Crystal record: MoMn3Se4 (P-43m)

This crystal was built from MoCu3Te4 (P-43m; itself a constructed crystal) by replacing Cu by Mn, then replacing Te by Se.

The geometry is from r2SCAN (VASP, 500 eV cutoff) under symmetry constraints. Values from the machine-learned potential MACE-MPA-0 follow a separate relaxation.

Computing times, on virtual CPUs of a shared Intel Xeon server
Method | k-points | One run
r2SCAN (VASP) | 7×7×7 | not given
r2SCAN (GPAW) | 7×7×7 | 2 min on 8 CPUs
rSCAN (VASP) | 7×7×7 | not given
MACE-MPA-0 | n/a | under 1 s on 1 CPU
PBEsol+DMFT (w2dynamics) | 8×8×8 | not given
One run is the wall time to compute the 8-atom cell from scratch, at fixed geometry with those k-points, plus any analysis of its bands, orbitals and charges, which differs between methods. DMFT's k-points and times are for primitive cells, which can have fewer atoms, and one run covers its bands and all the iterations of its loop.

r2SCAN tends to overstate a metal's moments. The formation energy's elemental references include antiferromagnetic fcc Mn. Bulk MoMn3Se4 was computed with parallel spins. At its relaxed geometry under PBEsol, one antiparallel start ends about 50 meV per magnetic atom higher, and no other order was tried. That test may not hold for r2SCAN, which finds much larger moments.

The crystal is cubic, P-43m (No. 215), with a = 5.806 Å. Its sites are Mn 3c (0, 1/2, 1/2); Mo 1b (1/2, 1/2, 1/2); Se 4e (0.249, 0.249, 0.249).

Property | Method and value
Formation energy (eV/atom) | MACE-MPA-0 gives −0.319
Volume per atom (Å³) | MACE-MPA-0 gives 22.88
Bulk modulus (GPa) | MACE-MPA-0 gives 18

The hybrid HSE06 in the program VASP has no result, as it failed a test of convergence. Dynamical mean-field theory (PBEsol+DMFT in w2dynamics; U = 6 eV and J = 0.76 eV on Mn d; U = 3.2 eV and J = 0.53 eV on Mo d; a static U of 3 eV on Se p) describes the paramagnet at 600 K. Such results depend on U and J, and some true Mott insulators stay metals. The paramagnet is a bad metal, in which d electrons of Mn scatter too strongly to form quasiparticles, so it has no mass enhancement. It has unscreened d moments of up to 3.8 μB.

At 0 K, MACE-MPA-0 finds no imaginary vibration in a supercell of 64 atoms.